Relaxed structures: Fm-3m PbTe(110) on P3121 BaZnO2(10-10)

4 cells of PbTe(110) on 3 of BaZnO2(10-10), with [001] along [0001]; the film is strained by +3.0% and −4.5% in the plane and +2.0% along its normal. The learned potential PET-MAD placed the film on the substrate, for up to three pairs of terminations. DFT then relaxed up to 6 Å on each side of the interface, with the rest of the substrate held and the rest of the film rigid, and the same atoms of each slab alone.

The interface (36 Ba, 72 O, 40 Pb, 40 Te and 36 Zn atoms), relaxed in r2SCAN+rVV10:
224
Lattice="0 6.7012 0 -17.5882 0 0 0 0 56" pbc="T T F"
Ba -16.614 6.277 6.596
Ba -10.751 6.277 6.596
Ba -4.889 6.277 6.596
O -13.058 0.009 7.08
O -7.196 0.009 7.08
O -1.333 0.009 7.08
O -15.488 4.282 7.58
O -9.625 4.282 7.58
O -3.762 4.282 7.58
Ba -13.847 2.219 8.223
Ba -7.984 2.219 8.223
Ba -2.122 2.219 8.223
Zn -14.107 5.579 8.181
Zn -8.244 5.579 8.181
Zn -2.381 5.579 8.181
O -15.556 0.324 8.799
O -9.693 0.324 8.799
O -3.83 0.324 8.799
O -13.349 4.763 9.762
O -7.486 4.763 9.762
O -1.623 4.763 9.762
Ba -16.554 4.463 9.979
Ba -10.692 4.463 9.979
Ba -4.829 4.463 9.979
Zn -16.405 1.115 10.32
Zn -10.542 1.115 10.32
Zn -4.679 1.115 10.32
O -12.244 1.979 10.343
O -6.381 1.979 10.343
O -0.518 1.979 10.343
O -15.15 2.486 11.117
O -9.287 2.486 11.117
O -3.425 2.486 11.117
Zn -13.437 3.363 11.179
Zn -7.574 3.363 11.179
Zn -1.711 3.363 11.179
Ba -13.647 0.011 11.539
Ba -7.784 0.011 11.539
Ba -1.921 0.011 11.539
O -16.276 6.441 11.788
O -10.413 6.441 11.788
O -4.55 6.441 11.788
O -12.544 4.189 12.662
O -6.682 4.189 12.662
O -0.819 4.189 12.662
Ba -16.684 2.234 13.294
Ba -10.821 2.234 13.294
Ba -4.959 2.234 13.294
Zn -17.087 5.584 13.294
Zn -11.225 5.584 13.294
Zn -5.362 5.584 13.294
O -12.544 0.278 13.926
O -6.682 0.278 13.926
O -0.819 0.278 13.926
O -16.261 4.746 14.807
O -10.398 4.746 14.807
O -4.535 4.746 14.807
Ba -13.643 4.467 15.05
Ba -7.781 4.467 15.05
Ba -1.918 4.467 15.05
Zn -13.442 1.117 15.399
Zn -7.579 1.117 15.399
Zn -1.716 1.117 15.399
O -15.165 1.955 15.44
O -9.303 1.955 15.44
O -3.44 1.955 15.44
O -12.234 2.512 16.226
O -6.371 2.512 16.226
O -0.509 2.512 16.226
Zn -16.373 3.351 16.266
Zn -10.51 3.351 16.266
Zn -4.647 3.351 16.266
Ba -16.575 0 16.616
Ba -10.712 0 16.616
Ba -4.849 0 16.616
O -13.329 6.423 16.858
O -7.467 6.423 16.858
O -1.604 6.423 16.858
O -15.476 4.189 17.739
O -9.613 4.189 17.739
O -3.75 4.189 17.739
Ba -13.753 2.234 18.371
Ba -7.89 2.234 18.371
Ba -2.027 2.234 18.371
Zn -14.156 5.584 18.371
Zn -8.293 5.584 18.371
Zn -2.43 5.584 18.371
O -15.476 0.278 19.003
O -9.613 0.278 19.003
O -3.75 0.278 19.003
O -13.329 4.746 19.885
O -7.467 4.746 19.885
O -1.604 4.746 19.885
Ba -16.575 4.467 20.127
Ba -10.712 4.467 20.127
Ba -4.849 4.467 20.127
Zn -16.373 1.117 20.476
Zn -10.51 1.117 20.476
Zn -4.647 1.117 20.476
O -12.234 1.955 20.517
O -6.371 1.955 20.517
O -0.509 1.955 20.517
O -15.149 2.502 21.319
O -9.294 2.506 21.297
O -3.417 2.496 21.268
Zn -7.574 3.339 21.349
Zn -13.431 3.35 21.346
Zn -1.703 3.335 21.36
Ba -13.623 0.013 21.673
Ba -7.791 -0.001 21.651
Ba -1.928 6.678 21.653
O -16.294 6.446 21.945
O -4.574 6.454 21.901
O -10.427 6.483 21.951
O -12.461 4.225 22.747
O -6.647 4.127 22.818
O -0.772 4.089 22.844
Zn -17.076 5.528 23.419
Zn -5.345 5.553 23.381
Ba -16.617 2.135 23.536
Ba -4.854 2.141 23.462
Ba -10.75 2.22 23.533
Zn -11.188 5.649 23.477
O -0.96 0.149 24.093
O -6.759 0.168 24.098
O -12.673 0.322 24.165
O -4.183 4.569 24.483
O -16.09 4.539 24.69
O -10.205 4.624 24.706
Ba -13.593 4.582 25.035
Ba -7.703 4.603 25.166
Zn -1.709 1.304 25.346
Zn -7.473 1.366 25.33
Ba -1.775 4.576 25.265
O -9.119 2.138 25.719
Zn -13.192 1.19 25.782
O -3.333 2.066 25.831
O -0.307 2.434 26
O -6.159 2.536 26.077
Zn -4.644 3.713 26.099
O -14.754 2.431 26.305
O -12.07 2.731 26.33
Zn -16.339 3.588 26.357
Zn -10.406 3.632 26.36
Pb -4.597 1.497 27.842
Te -13.292 6.205 28.053
Pb -13.427 2.793 28.22
Te -17.542 5.11 28.223
Te -4.48 5.132 28.201
Pb -8.99 1.612 28.294
Pb -0.061 1.634 28.313
Te -9.09 4.958 28.279
Te -2.39 1.714 30.403
Te -6.719 1.667 30.474
Pb -2.273 4.873 30.536
Pb -11.224 5.508 30.506
Pb -15.427 5.572 30.489
Te -11.081 1.911 30.595
Pb -6.74 4.833 30.553
Te -15.569 1.947 30.685
Pb -13.327 1.795 32.889
Pb -8.93 1.795 32.889
Pb -4.533 1.795 32.889
Pb -0.136 1.795 32.889
Te -13.327 5.145 32.889
Te -8.93 5.145 32.889
Te -4.533 5.145 32.889
Te -0.136 5.145 32.889
Te -15.526 1.795 35.235
Te -11.129 1.795 35.235
Te -6.732 1.795 35.235
Te -2.335 1.795 35.235
Pb -15.526 5.145 35.235
Pb -11.129 5.145 35.235
Pb -6.732 5.145 35.235
Pb -2.335 5.145 35.235
Pb -13.327 1.795 37.582
Pb -8.93 1.795 37.582
Pb -4.533 1.795 37.582
Pb -0.136 1.795 37.582
Te -13.327 5.145 37.582
Te -8.93 5.145 37.582
Te -4.533 5.145 37.582
Te -0.136 5.145 37.582
Te -15.526 1.795 39.928
Te -11.129 1.795 39.928
Te -6.732 1.795 39.928
Te -2.335 1.795 39.928
Pb -15.526 5.145 39.928
Pb -11.129 5.145 39.928
Pb -6.732 5.145 39.928
Pb -2.335 5.145 39.928
Pb -13.327 1.795 42.274
Pb -8.93 1.795 42.274
Pb -4.533 1.795 42.274
Pb -0.136 1.795 42.274
Te -13.327 5.145 42.274
Te -8.93 5.145 42.274
Te -4.533 5.145 42.274
Te -0.136 5.145 42.274
Te -15.526 1.795 44.62
Te -11.129 1.795 44.62
Te -6.732 1.795 44.62
Te -2.335 1.795 44.62
Pb -15.526 5.145 44.62
Pb -11.129 5.145 44.62
Pb -6.732 5.145 44.62
Pb -2.335 5.145 44.62
Pb -13.327 1.752 47.216
Pb -8.93 1.752 47.216
Pb -4.533 1.752 47.216
Pb -0.136 1.752 47.216
Te -13.33 5.058 47.161
Te -8.933 5.058 47.161
Te -4.536 5.058 47.161
Te -0.139 5.058 47.161
Pb -15.529 5.323 49.271
Pb -11.132 5.323 49.271
Pb -6.735 5.323 49.271
Pb -2.338 5.323 49.271
Te -15.531 1.639 49.379
Te -11.134 1.639 49.379
Te -6.737 1.639 49.379
Te -2.34 1.639 49.379

The strained slab of Fm-3m PbTe(110) alone (40 Pb and 40 Te atoms), relaxed in r2SCAN+rVV10:
80
Lattice="0 6.7012 0 -17.5882 0 0 0 0 34.56" pbc="T T F"
Te -13.347 5.039 6.662
Te -8.951 5.038 6.663
Te -4.554 5.039 6.663
Te -0.157 5.04 6.663
Pb -13.348 2.042 6.839
Pb -8.951 2.042 6.84
Pb -4.554 2.042 6.839
Pb -0.157 2.044 6.839
Pb -15.546 5.144 8.835
Pb -11.149 5.145 8.836
Pb -6.752 5.145 8.836
Pb -2.356 5.146 8.836
Te -15.547 1.726 8.942
Te -11.15 1.725 8.942
Te -6.752 1.725 8.942
Te -2.356 1.726 8.941
Pb -13.347 1.82 11.425
Pb -8.95 1.82 11.425
Pb -4.553 1.82 11.425
Pb -0.156 1.82 11.425
Te -13.347 5.17 11.425
Te -8.95 5.17 11.425
Te -4.553 5.17 11.425
Te -0.156 5.17 11.425
Te -15.546 1.82 13.771
Te -11.149 1.82 13.771
Te -6.752 1.82 13.771
Te -2.354 1.82 13.771
Pb -15.546 5.17 13.771
Pb -11.149 5.17 13.771
Pb -6.752 5.17 13.771
Pb -2.354 5.17 13.771
Pb -13.347 1.82 16.118
Pb -8.95 1.82 16.118
Pb -4.553 1.82 16.118
Pb -0.156 1.82 16.118
Te -13.347 5.17 16.118
Te -8.95 5.17 16.118
Te -4.553 5.17 16.118
Te -0.156 5.17 16.118
Te -15.546 1.82 18.464
Te -11.149 1.82 18.464
Te -6.752 1.82 18.464
Te -2.354 1.82 18.464
Pb -15.546 5.17 18.464
Pb -11.149 5.17 18.464
Pb -6.752 5.17 18.464
Pb -2.354 5.17 18.464
Pb -13.347 1.82 20.81
Pb -8.95 1.82 20.81
Pb -4.553 1.82 20.81
Pb -0.156 1.82 20.81
Te -13.347 5.17 20.81
Te -8.95 5.17 20.81
Te -4.553 5.17 20.81
Te -0.156 5.17 20.81
Te -15.546 1.82 23.157
Te -11.149 1.82 23.157
Te -6.752 1.82 23.157
Te -2.354 1.82 23.157
Pb -15.546 5.17 23.157
Pb -11.149 5.17 23.157
Pb -6.752 5.17 23.157
Pb -2.354 5.17 23.157
Te -13.35 5.083 25.697
Te -8.953 5.083 25.697
Te -4.556 5.083 25.697
Te -0.159 5.083 25.697
Pb -13.347 1.777 25.752
Pb -8.95 1.777 25.752
Pb -4.553 1.777 25.752
Pb -0.156 1.777 25.752
Pb -15.549 5.348 27.807
Pb -11.152 5.348 27.807
Pb -6.755 5.348 27.807
Pb -2.358 5.348 27.807
Te -15.55 1.664 27.915
Te -11.153 1.664 27.915
Te -6.756 1.664 27.915
Te -2.359 1.664 27.915

The interface (36 Ba, 72 O, 40 Pb, 40 Te and 36 Zn atoms), relaxed in r2SCAN+rVV10:
224
Lattice="0 6.7012 0 -17.5882 0 0 0 0 56" pbc="T T F"
Ba -16.727 4.152 6.722
Ba -10.864 4.152 6.722
Ba -5.002 4.152 6.722
O -13.358 4.737 6.761
O -7.496 4.737 6.761
O -1.633 4.737 6.761
O -12.177 1.936 7.421
O -6.314 1.936 7.421
O -0.451 1.936 7.421
Zn -16.496 1.004 7.69
Zn -10.633 1.004 7.69
Zn -4.771 1.004 7.69
Zn -13.529 3.288 7.994
Zn -7.667 3.288 7.994
Zn -1.804 3.288 7.994
O -15.171 2.29 8.178
O -9.308 2.29 8.178
O -3.445 2.29 8.178
Ba -13.628 6.571 8.389
Ba -7.765 6.571 8.389
Ba -1.903 6.571 8.389
O -16.288 6.035 8.5
O -10.425 6.035 8.5
O -4.562 6.035 8.5
O -12.64 4.135 9.636
O -6.777 4.135 9.636
O -0.915 4.135 9.636
Zn -17.143 5.524 10.19
Zn -11.28 5.524 10.19
Zn -5.418 5.524 10.19
Ba -16.746 2.341 10.328
Ba -10.883 2.341 10.328
Ba -5.021 2.341 10.328
O -12.459 0.277 10.882
O -6.596 0.277 10.882
O -0.734 0.277 10.882
O -16.261 4.746 11.735
O -10.398 4.746 11.735
O -4.535 4.746 11.735
Ba -13.643 4.467 11.977
Ba -7.781 4.467 11.977
Ba -1.918 4.467 11.977
Zn -13.442 1.117 12.326
Zn -7.579 1.117 12.326
Zn -1.716 1.117 12.326
O -15.165 1.955 12.367
O -9.303 1.955 12.367
O -3.44 1.955 12.367
O -12.234 2.512 13.153
O -6.371 2.512 13.153
O -0.509 2.512 13.153
Zn -16.373 3.351 13.194
Zn -10.51 3.351 13.194
Zn -4.647 3.351 13.194
Ba -16.575 0 13.543
Ba -10.712 0 13.543
Ba -4.849 0 13.543
O -13.329 6.423 13.786
O -7.467 6.423 13.786
O -1.604 6.423 13.786
O -15.476 4.189 14.667
O -9.613 4.189 14.667
O -3.75 4.189 14.667
Ba -13.753 2.234 15.299
Ba -7.89 2.234 15.299
Ba -2.027 2.234 15.299
Zn -14.156 5.584 15.299
Zn -8.293 5.584 15.299
Zn -2.43 5.584 15.299
O -15.476 0.278 15.931
O -9.613 0.278 15.931
O -3.75 0.278 15.931
O -13.329 4.746 16.812
O -7.467 4.746 16.812
O -1.604 4.746 16.812
Ba -16.575 4.467 17.055
Ba -10.712 4.467 17.055
Ba -4.849 4.467 17.055
Zn -16.373 1.117 17.404
Zn -10.51 1.117 17.404
Zn -4.647 1.117 17.404
O -12.234 1.955 17.445
O -6.371 1.955 17.445
O -0.509 1.955 17.445
O -15.165 2.512 18.231
O -9.303 2.512 18.231
O -3.44 2.512 18.231
Zn -13.442 3.351 18.271
Zn -7.579 3.351 18.271
Zn -1.716 3.351 18.271
Ba -13.643 0 18.621
Ba -7.781 0 18.621
Ba -1.918 0 18.621
O -16.261 6.423 18.863
O -10.398 6.423 18.863
O -4.535 6.423 18.863
O -12.544 4.189 19.744
O -6.682 4.189 19.744
O -0.819 4.189 19.744
Ba -16.684 2.234 20.376
Ba -10.821 2.234 20.376
Ba -4.959 2.234 20.376
Zn -17.087 5.584 20.376
Zn -11.225 5.584 20.376
Zn -5.362 5.584 20.376
O -12.537 0.263 21.032
O -6.652 0.278 21.04
O -0.826 0.255 21.069
O -10.377 4.706 21.833
O -4.524 4.733 21.854
O -16.298 4.761 21.919
Ba -13.622 4.514 22.151
Ba -7.762 4.507 22.179
Ba -1.904 4.521 22.196
Zn -13.395 1.119 22.523
Zn -7.548 1.132 22.501
Zn -1.72 1.126 22.499
O -15.164 1.858 22.477
O -9.288 1.912 22.532
O -3.426 1.954 22.585
O -6.358 2.533 23.314
O -0.441 2.511 23.311
O -12.188 2.55 23.276
Zn -16.281 3.315 23.336
Zn -10.461 3.344 23.319
Zn -4.669 3.376 23.34
Ba -16.661 0.044 23.724
Ba -10.61 6.606 23.697
Ba -4.879 6.67 23.682
O -13.15 6.482 24.038
O -7.424 6.519 24.03
O -1.661 6.549 24.128
O -14.995 4.079 24.536
O -9.285 4.258 24.527
O -3.511 4.279 24.557
Ba -2.135 2.307 25.295
Zn -14.326 5.645 25.312
Ba -8.048 2.256 25.396
Ba -13.471 2.278 25.489
Zn -8.265 5.576 25.562
Zn -2.668 5.65 25.601
O -15.256 0.452 25.985
O -9.495 0.29 26.11
O -3.797 0.458 26.218
Pb -5.578 0.682 27.514
Te -6.553 4.554 27.465
Te -10.851 3.736 27.857
Pb -10.625 0.257 27.98
Te -1.909 4.467 27.974
Te -15.177 4.003 28.091
Pb -15.327 0.385 28.233
Pb -1.9 0.695 28.381
Pb -8.606 4.084 30.009
Pb -12.896 3.804 30.216
Te -8.552 0.621 30.263
Te -4.231 0.811 30.253
Pb -17.235 4.023 30.383
Te -13.049 0.635 30.48
Pb -4.181 4.119 30.507
Te -17.463 0.762 30.571
Pb -15.206 0.697 32.739
Pb -10.809 0.697 32.739
Pb -6.412 0.697 32.739
Pb -2.014 0.697 32.739
Te -15.206 4.048 32.739
Te -10.809 4.048 32.739
Te -6.412 4.048 32.739
Te -2.014 4.048 32.739
Te -17.404 0.697 35.085
Te -13.007 0.697 35.085
Te -8.61 0.697 35.085
Te -4.213 0.697 35.085
Pb -17.404 4.048 35.085
Pb -13.007 4.048 35.085
Pb -8.61 4.048 35.085
Pb -4.213 4.048 35.085
Pb -15.206 0.697 37.431
Pb -10.809 0.697 37.431
Pb -6.412 0.697 37.431
Pb -2.014 0.697 37.431
Te -15.206 4.048 37.431
Te -10.809 4.048 37.431
Te -6.412 4.048 37.431
Te -2.014 4.048 37.431
Te -17.404 0.697 39.778
Te -13.007 0.697 39.778
Te -8.61 0.697 39.778
Te -4.213 0.697 39.778
Pb -17.404 4.048 39.778
Pb -13.007 4.048 39.778
Pb -8.61 4.048 39.778
Pb -4.213 4.048 39.778
Pb -15.206 0.697 42.124
Pb -10.809 0.697 42.124
Pb -6.412 0.697 42.124
Pb -2.014 0.697 42.124
Te -15.206 4.048 42.124
Te -10.809 4.048 42.124
Te -6.412 4.048 42.124
Te -2.014 4.048 42.124
Te -17.404 0.697 44.47
Te -13.007 0.697 44.47
Te -8.61 0.697 44.47
Te -4.213 0.697 44.47
Pb -17.404 4.048 44.47
Pb -13.007 4.048 44.47
Pb -8.61 4.048 44.47
Pb -4.213 4.048 44.47
Te -15.208 3.96 47.011
Te -10.811 3.96 47.011
Te -6.414 3.96 47.011
Te -2.017 3.96 47.011
Pb -15.206 0.654 47.066
Pb -10.809 0.654 47.066
Pb -6.411 0.654 47.066
Pb -2.014 0.654 47.066
Pb -17.407 4.226 49.12
Pb -13.01 4.226 49.12
Pb -8.613 4.226 49.12
Pb -4.216 4.226 49.12
Te -17.409 0.541 49.228
Te -13.012 0.541 49.228
Te -8.615 0.541 49.228
Te -4.218 0.541 49.228

The interface (36 Ba, 72 O, 40 Pb, 40 Te and 36 Zn atoms), relaxed in r2SCAN+rVV10:
224
Lattice="0 6.7012 0 -17.5882 0 0 0 0 57.6" pbc="T T F"
O -12.37 1.656 7.005
O -6.508 1.656 7.005
O -0.645 1.656 7.005
Zn -16.454 1.402 7.281
Zn -10.591 1.402 7.281
Zn -4.728 1.402 7.281
Zn -13.297 2.989 7.937
Zn -7.435 2.989 7.937
Zn -1.572 2.989 7.937
O -15.073 2.436 7.983
O -9.21 2.436 7.983
O -3.348 2.436 7.983
Ba -13.692 6.457 8.103
Ba -7.829 6.457 8.103
Ba -1.966 6.457 8.103
O -16.19 6.549 8.496
O -10.328 6.549 8.496
O -4.465 6.549 8.496
O -12.61 4.204 9.194
O -6.747 4.204 9.194
O -0.884 4.204 9.194
Zn -17.086 5.571 9.834
Zn -11.223 5.571 9.834
Zn -5.36 5.571 9.834
Ba -16.675 2.254 10.042
Ba -10.813 2.254 10.042
Ba -4.95 2.254 10.042
O -12.629 0.233 10.525
O -6.766 0.233 10.525
O -0.903 0.233 10.525
O -16.34 4.733 11.421
O -10.477 4.733 11.421
O -4.614 4.733 11.421
Ba -13.648 4.493 11.647
Ba -7.785 4.493 11.647
Ba -1.923 4.493 11.647
Zn -13.442 1.11 12.02
Zn -7.579 1.11 12.02
Zn -1.716 1.11 12.02
O -15.165 1.955 12.083
O -9.303 1.955 12.083
O -3.44 1.955 12.083
O -12.234 2.512 12.869
O -6.371 2.512 12.869
O -0.509 2.512 12.869
Zn -16.373 3.351 12.91
Zn -10.51 3.351 12.91
Zn -4.647 3.351 12.91
Ba -16.575 0 13.259
Ba -10.712 0 13.259
Ba -4.849 0 13.259
O -13.329 6.423 13.502
O -7.467 6.423 13.502
O -1.604 6.423 13.502
O -15.476 4.189 14.382
O -9.613 4.189 14.382
O -3.75 4.189 14.382
Ba -13.753 2.234 15.015
Ba -7.89 2.234 15.015
Ba -2.027 2.234 15.015
Zn -14.156 5.584 15.015
Zn -8.293 5.584 15.015
Zn -2.43 5.584 15.015
O -15.476 0.278 15.647
O -9.613 0.278 15.647
O -3.75 0.278 15.647
O -13.329 4.746 16.528
O -7.467 4.746 16.528
O -1.604 4.746 16.528
Ba -16.575 4.467 16.77
Ba -10.712 4.467 16.77
Ba -4.849 4.467 16.77
Zn -16.373 1.117 17.12
Zn -10.51 1.117 17.12
Zn -4.647 1.117 17.12
O -12.234 1.955 17.16
O -6.371 1.955 17.16
O -0.509 1.955 17.16
O -15.165 2.512 17.947
O -9.303 2.512 17.947
O -3.44 2.512 17.947
Zn -13.442 3.351 17.987
Zn -7.579 3.351 17.987
Zn -1.716 3.351 17.987
Ba -13.643 0 18.336
Ba -7.781 0 18.336
Ba -1.918 0 18.336
O -16.261 6.423 18.579
O -10.398 6.423 18.579
O -4.535 6.423 18.579
O -12.544 4.189 19.46
O -6.682 4.189 19.46
O -0.819 4.189 19.46
Ba -16.684 2.234 20.092
Ba -10.821 2.234 20.092
Ba -4.959 2.234 20.092
Zn -17.087 5.584 20.092
Zn -11.225 5.584 20.092
Zn -5.362 5.584 20.092
O -12.544 0.278 20.724
O -6.682 0.278 20.724
O -0.819 0.278 20.724
O -16.325 4.7 21.599
O -10.381 4.735 21.61
O -4.6 4.794 21.676
Ba -13.672 4.45 21.879
Ba -7.748 4.422 21.881
Ba -1.906 4.468 21.87
Zn -1.768 1.142 22.135
Zn -13.448 1.126 22.189
Zn -7.552 1.119 22.199
O -15.194 1.874 22.236
O -9.248 2.012 22.229
O -3.474 2.031 22.235
O -0.528 2.451 22.987
O -12.189 2.517 23.05
Zn -16.405 3.282 23.068
Zn -10.467 3.372 23.089
Zn -4.677 3.373 23.104
O -6.354 2.442 23.181
Ba -10.692 0.061 23.302
Ba -16.663 6.637 23.429
Ba -4.798 0.011 23.452
O -13.218 6.42 23.56
O -7.509 6.393 23.575
O -1.932 6.52 23.597
O -15.318 4.114 24.369
O -9.419 4.035 24.628
O -3.824 4.178 24.639
Zn -14.021 5.605 25.065
Zn -8.335 5.616 25.142
Ba -13.783 2.166 25.212
Ba -2.005 2.241 25.166
Zn -2.261 5.49 25.199
Ba -7.968 1.935 25.255
O -15.428 0.186 25.662
O -9.782 0.162 25.728
O -0.857 4.372 25.692
O -13.225 4.468 26.341
O -3.277 6.655 26.449
O -6.979 6.138 26.486
Ba -16.31 4.719 26.68
Ba -10.907 4.734 26.679
Ba -4.995 4.698 26.819
Pb -2.496 0 28.53
Pb -7.828 6.489 28.492
Te -7.528 2.95 28.801
Te -2.719 3.048 29.012
Te -11.748 2.805 29.48
Te -16.062 2.837 29.551
Pb -16.161 6.627 29.708
Pb -11.629 6.576 29.702
Te -5.151 6.292 30.169
Pb -5.168 3.164 30.828
Pb -9.418 3.005 31.54
Pb -0.805 3.087 31.599
Pb -13.884 3.036 31.729
Te -13.884 6.271 31.672
Te -9.472 6.25 31.752
Te -0.725 6.307 31.756
Te -16.088 2.966 34.062
Te -11.691 2.966 34.062
Te -7.294 2.966 34.062
Te -2.897 2.966 34.062
Pb -16.088 6.316 34.062
Pb -11.691 6.316 34.062
Pb -7.294 6.316 34.062
Pb -2.897 6.316 34.062
Pb -13.89 2.966 36.408
Pb -9.493 2.966 36.408
Pb -5.096 2.966 36.408
Pb -0.699 2.966 36.408
Te -13.89 6.316 36.408
Te -9.493 6.316 36.408
Te -5.096 6.316 36.408
Te -0.699 6.316 36.408
Te -16.088 2.966 38.755
Te -11.691 2.966 38.755
Te -7.294 2.966 38.755
Te -2.897 2.966 38.755
Pb -16.088 6.316 38.755
Pb -11.691 6.316 38.755
Pb -7.294 6.316 38.755
Pb -2.897 6.316 38.755
Pb -13.89 2.966 41.101
Pb -9.493 2.966 41.101
Pb -5.096 2.966 41.101
Pb -0.699 2.966 41.101
Te -13.89 6.316 41.101
Te -9.493 6.316 41.101
Te -5.096 6.316 41.101
Te -0.699 6.316 41.101
Te -16.088 2.966 43.447
Te -11.691 2.966 43.447
Te -7.294 2.966 43.447
Te -2.897 2.966 43.447
Pb -16.088 6.316 43.447
Pb -11.691 6.316 43.447
Pb -7.294 6.316 43.447
Pb -2.897 6.316 43.447
Pb -13.89 2.966 45.793
Pb -9.493 2.966 45.793
Pb -5.096 2.966 45.793
Pb -0.699 2.966 45.793
Te -13.89 6.316 45.793
Te -9.493 6.316 45.793
Te -5.096 6.316 45.793
Te -0.699 6.316 45.793
Te -16.091 2.878 48.334
Te -11.694 2.878 48.334
Te -7.297 2.878 48.334
Te -2.9 2.878 48.334
Pb -16.088 6.274 48.389
Pb -11.691 6.274 48.389
Pb -7.294 6.274 48.389
Pb -2.897 6.274 48.389
Pb -13.893 3.143 50.444
Pb -9.496 3.143 50.444
Pb -5.099 3.143 50.444
Pb -0.702 3.143 50.444
Te -13.895 6.16 50.551
Te -9.497 6.16 50.551
Te -5.1 6.16 50.551
Te -0.703 6.16 50.551
